Relaxed surfaces of TlBiTe2 (R-3m)

Miller indices refer to the conventional cell with roughly a = 4.5 Å, c = 23.4 Å. A slab's termination, or an adsorbate's site, needn't be the most stable one. Unless it was free, the lattice is the bulk crystal's, which may come from another functional.

A (0001) slab (4 Bi, 8 Te and 4 Tl atoms), relaxed in r2SCAN:
16
Lattice="4.5537 0 0 0 7.8872 0 0 0 30.3536" pbc="T T F"
Tl 0 0 7.569
Te 0 2.651 9.407
Te 2.277 6.558 9.426
Bi 2.277 1.34 11.065
Bi 0 5.263 11.329
Te 2.277 3.933 12.981
Te 0 7.886 12.962
Tl 2.277 6.647 15.089
Tl 0 2.555 15.264
Te 2.277 1.316 17.392
Te 0 5.268 17.373
Bi 2.277 3.939 19.025
Bi 0 7.862 19.288
Te 0 2.644 20.928
Te 2.277 6.551 20.947
Tl 2.277 1.315 22.784

A (0001) slab (2 Bi, 4 Te and 2 Tl atoms), relaxed in r2SCAN with the first 3 atoms held:
8
Lattice="4.5537 0 0 -2.2768 3.9436 0 0 0 28.148" pbc="T T F"
Tl 0 0 12.971
Te 0 2.629 15.177
Bi 2.277 1.315 16.945
Te 0 0 7.573
Bi 0 2.629 9.176
Te 2.277 1.315 11.183
Te 0 0 18.913
Tl 0 2.629 20.773

A (10-14) slab (5 Bi, 10 Te and 5 Tl atoms), relaxed in r2SCAN:
20
Lattice="4.5537 0 0 0 9.5289 0 0 0 27.8569" pbc="T T F"
Te 0 5.589 7.289
Tl 2.277 2.985 7.356
Te 0 0.441 7.476
Bi 2.277 7.672 7.621
Bi 0 0.555 10.542
Tl 0 5.236 10.559
Te 2.277 7.821 10.571
Te 2.277 2.695 10.736
Te 0 0.388 13.764
Bi 2.277 2.588 13.928
Tl 2.277 7.353 13.928
Te 0 4.789 14.093
Te 2.277 2.482 17.121
Bi 0 4.622 17.315
Te 2.277 6.884 17.286
Tl 0 9.469 17.297
Bi 2.277 7.034 20.236
Te 0 4.735 20.381
Tl 2.277 2.191 20.501
Te 0 9.117 20.568

A (10-17) slab (12 Bi, 24 Te and 12 Tl atoms), relaxed in r2SCAN:
48
Lattice="9.1074 0 0 -2.2768 12.1583 0 0 0 29.9255" pbc="T T F"
Tl 6.833 11.904 7.434
Te -0.005 9.723 8.096
Te 4.558 9.724 8.093
Bi 6.832 7.715 8.783
Bi 2.276 7.463 8.859
Te 0.006 5.437 9.008
Te 4.544 5.442 9.014
Tl 2.28 3.177 9.793
Tl 6.831 3.161 9.877
Te 0 0.591 10.625
Te 4.554 0.576 10.593
Bi 0.011 10.65 11.032
Bi 4.541 10.658 11.02
Te 2.276 8.436 11.641
Te 6.828 8.45 11.629
Tl -0.024 5.902 12.309
Tl 4.576 5.901 12.318
Te 2.273 3.49 13.166
Te 6.836 3.488 13.182
Bi 4.566 1.331 13.614
Bi -0.016 1.338 13.752
Te 0 11.359 14.159
Te 4.551 11.359 14.16
Tl 6.845 8.968 14.949
Tl 2.263 8.94 14.976
Te 0 6.549 15.766
Te 4.556 6.549 15.766
Bi 2.293 4.412 16.173
Bi 6.818 4.419 16.312
Te 4.548 2.262 16.743
Te 0.004 2.26 16.76
Tl 0.024 12.006 17.616
Tl 4.532 12.007 17.608
Te 2.279 9.458 18.296
Te 6.831 9.472 18.284
Bi 4.567 7.25 18.905
Bi -0.011 7.258 18.894
Te 2.276 5.158 19.3
Te 6.83 5.173 19.332
Tl 4.554 2.589 20.049
Tl -0.003 2.572 20.132
Te 2.27 0.312 20.918
Te 6.84 0.308 20.911
Bi 2.276 10.193 21.142
Bi 6.832 10.444 21.066
Te 0.005 8.185 21.83
Te 4.549 8.184 21.833
Tl 2.275 6.004 22.492

A (21-34) slab (8 Bi, 16 Te and 8 Tl atoms), relaxed in r2SCAN:
32
Lattice="8.3704 0 0 2.4773 11.7904 0 0 0 24.6882" pbc="T T F"
Te 5.373 2.385 7.332
Te 2.919 8.21 7.256
Tl 9.69 11.194 7.361
Bi 4.297 5.299 7.665
Te 1.607 0.52 8.647
Tl 8.155 3.436 8.688
Te 6.651 6.544 8.848
Bi 5.05 9.434 8.923
Bi 4.241 1.687 9.995
Tl 9.683 7.698 9.981
Te 2.912 4.672 10.156
Te 7.955 10.663 10.188
Tl 0.075 0.087 11.516
Te 6.672 2.983 11.624
Bi 5.447 5.769 11.691
Te 4.09 8.804 11.659
Te 7.996 7.123 13.029
Bi 6.639 10.158 12.997
Te 2.937 1.153 13.064
Tl 1.164 4.049 13.172
Te 4.131 5.264 14.5
Te 9.175 11.255 14.533
Bi 5.368 2.449 14.693
Tl 2.403 8.229 14.707
Bi 7.037 6.493 15.765
Te 5.435 9.383 15.84
Tl 1.454 0.7 16.001
Te 8.002 3.616 16.041
Bi 7.79 10.628 17.023
Tl 2.397 4.733 17.328
Te 4.236 1.752 17.356
Te 9.167 7.717 17.432
